Relaxed structures from a DFT study of the aqueous equilibrium [Fe(NH2OH)(H2O)5]²⁺ + NH2OH ⇌ [Fe(NH2OH)2(H2O)4]²⁺ + H2O; ligand, in any protonation state: hydroxylamine

They can include metastable forms and fragments. Learned potentials proposed many of the starting structures.

A dissolved species (1 Fe, 14 H, 2 N and 6 O atoms, charge +2, quintet), relaxed in B3LYP-D4 in a continuum of water:
23
pbc="F F F"
Fe 0.395 -0.159 -0.373
N -0.903 2.427 -0.509
O 0.352 1.855 -0.702
H -1.284 2.797 -1.392
H -1.552 1.691 -0.138
N -1.823 -0.323 1.619
O -1.607 -0.097 0.262
H -0.955 -0.136 2.159
H -2.105 -1.3 1.792
O 2.46 -0.262 -1.051
O 0.971 0.21 1.796
O -0.227 -0.773 -2.37
O 0.57 -2.247 0.238
H -0.856 3.206 0.165
H -2.571 0.287 1.981
H 2.692 0.224 -1.86
H 3.144 -0.028 -0.404
H 1.61 -0.408 2.185
H 1.321 1.097 1.98
H 0.344 -1.393 -2.851
H -1.124 -1.136 -2.449
H -0.193 -2.814 0.041
H 1.34 -2.72 -0.116

A dissolved species (1 Fe, 12 H, 2 N and 5 O atoms, charge +2, quintet), relaxed in B3LYP-D4 in a continuum of water:
20
pbc="F F F"
Fe 0.023 0.071 0.039
N -2.752 -0.778 -0.44
O -1.603 -1.054 0.289
H -2.591 0.007 -1.1
H -3.532 -0.521 0.184
N 2.821 -0.635 -0.534
O 1.664 -0.096 -1.08
H 3.578 0.066 -0.508
H 3.152 -1.435 -1.097
O 0.015 1.836 1.205
O -1.001 1.146 -1.578
O 1.054 -0.991 1.658
H 0.793 -1.909 1.843
H -0.728 0.959 -2.492
H -0.582 2.567 0.979
H 1.129 -0.557 2.524
H 0.021 1.781 2.174
H -3.045 -1.603 -0.986
H -1.068 2.113 -1.514
H 2.652 -0.966 0.435

A dissolved species (1 Fe, 14 H, 2 N and 6 O atoms, charge +2, quintet), relaxed in B3LYP-D4 in a continuum of water:
23
pbc="F F F"
Fe 0.385 -0.127 0.474
N -2.07 1 -0.805
O -0.736 1.319 -0.57
H -2.217 -0.025 -0.722
H -2.362 1.296 -1.749
N 1.132 0.34 -2.286
O 1.468 -0.486 -1.218
H 0.857 -0.214 -3.111
H 0.326 0.947 -1.997
O 1.573 -1.63 1.518
O -0.85 0.046 2.267
O 1.597 1.457 1.354
O -1.19 -1.635 -0.16
H -2.689 1.469 -0.126
H 1.925 0.938 -2.559
H 2.538 -1.583 1.419
H 1.342 -2.556 1.344
H -1.653 -0.5 2.29
H -1.146 0.946 2.482
H 1.763 2.229 0.79
H 2.462 1.211 1.72
H -1.554 -2.221 0.523
H -0.903 -2.222 -0.878

A dissolved species (1 Fe, 14 H, 2 N and 6 O atoms, charge +2, quintet), relaxed in B3LYP-D4 in a continuum of water:
23
pbc="F F F"
Fe 0.461 -0.14 -0.352
N -1.377 1.046 1.685
O -0.991 1.208 0.358
H -2.394 1.176 1.793
H -0.909 1.733 2.295
N -2.177 -0.363 -1.522
O -0.948 -1.017 -1.538
H -2.939 -1.012 -1.278
H -2.393 0.045 -2.444
O 1.139 1.368 -1.766
O -0.097 -1.485 1.387
O 1.904 -1.576 -1.132
O 1.998 0.606 1.02
H -1.131 0.094 2.02
H -2.137 0.405 -0.808
H 0.894 2.285 -1.564
H 2.084 1.395 -1.986
H 0.624 -1.806 1.951
H -0.603 -2.275 1.138
H 2.433 -1.314 -1.902
H 2.533 -1.97 -0.507
H 1.878 1.518 1.331
H 2.15 0.079 1.821

A dissolved species with 12 outer waters (1 Fe, 38 H, 2 N and 18 O atoms, charge +2, quintet), relaxed in B3LYP-D4 in a continuum of water:
59
pbc="F F F"
Fe 0.161 0.01 -0.313
N -1.267 2.572 -0.684
O -0.077 1.956 -1.086
H -1.778 2.936 -1.501
H -1.852 1.849 -0.202
N -2.035 0.019 1.73
O -1.87 0.125 0.344
H -1.246 0.499 2.197
H -2.024 -0.985 2
O 2.221 -0.048 -1.009
O 0.598 1.036 1.664
O -0.503 -1.012 -2.07
O 0.625 -1.842 0.742
H -1.074 3.365 -0.033
H -2.939 0.459 2.014
H 2.39 0.2 -1.952
H 2.869 0.44 -0.439
H 1.28 0.512 2.141
H 1.035 1.886 1.437
H 0.128 -1.529 -2.635
H -1.298 -1.563 -1.912
H -0.179 -2.338 1.057
H 1.163 -2.446 0.183
O 1.404 -2.226 -3.58
H 1.847 -1.365 -3.748
H 1.891 -2.599 -2.815
O 2.501 -2.775 -1.05
H 2.626 -1.796 -1.009
H 3.347 -3.166 -0.786
O 2.522 -0.742 2.464
H 1.917 -1.336 1.964
H 2.594 -1.116 3.355
O 1.801 3.246 0.436
H 1.211 3.944 0.785
H 1.253 2.829 -0.274
O 3.796 1.229 0.794
H 3.486 0.632 1.505
H 3.22 2.019 0.854
O -2.801 -2.038 -0.895
H -2.62 -1.17 -0.438
H -3.711 -1.991 -1.221
O -0.509 4.726 1.101
H -0.689 5.636 0.814
H -0.838 4.682 2.013
O 0.337 2.092 -3.724
H 0.139 2.043 -2.748
H -0.425 1.679 -4.158
O -1.717 -2.842 1.548
H -1.885 -3.693 2.017
H -2.241 -2.857 0.72
O 2.416 0.38 -3.679
H 3.197 0.75 -4.117
H 1.682 1.039 -3.807
O -4.531 1.249 2.286
H -4.457 2.135 2.675
H -5.016 1.389 1.457
O -2.193 -5.212 2.871
H -2.467 -5.089 3.794
H -1.413 -5.786 2.924
